Relaxed point defects in Ti9C6Si2 (P-31m)

Each is one defect in a periodic cell, named by the atoms that it adds and removes. Nearby atoms may have rearranged, and its site needn't be the most stable one. Unless it was free, the lattice is the bulk crystal's, which may come from another functional.

One interstitial He atom (C6HeSi2Ti9, net moment 0.2 μB), relaxed in r2SCAN with the lattice free:
18
Lattice="2.6835 4.648 0 0 -9.2959 0 -2.6835 -4.648 -8.7286" pbc="T T T"
Ti -2.551 -10.847 -8.716
Ti -2.551 -7.748 -8.716
C -1.661 -9.298 -7.428
C -1.654 -6.204 -7.428
C -1.654 -3.096 -7.428
Ti -0.79 -7.699 -6.364
Ti -0.705 -4.65 -6.364
Ti -0.79 -1.6 -6.364
Si 0.133 -6.199 -4.357
Si 0.133 -3.101 -4.357
He 0.133 -0.002 -3.57
Ti 0.929 -4.65 -2.342
Ti 1.076 -1.636 -2.342
Ti 1.076 1.632 -2.342
C 1.932 -3.118 -1.274
C 1.902 -0.002 -1.274
C 1.932 3.114 -1.274
Ti 0.133 -0.002 -0.001
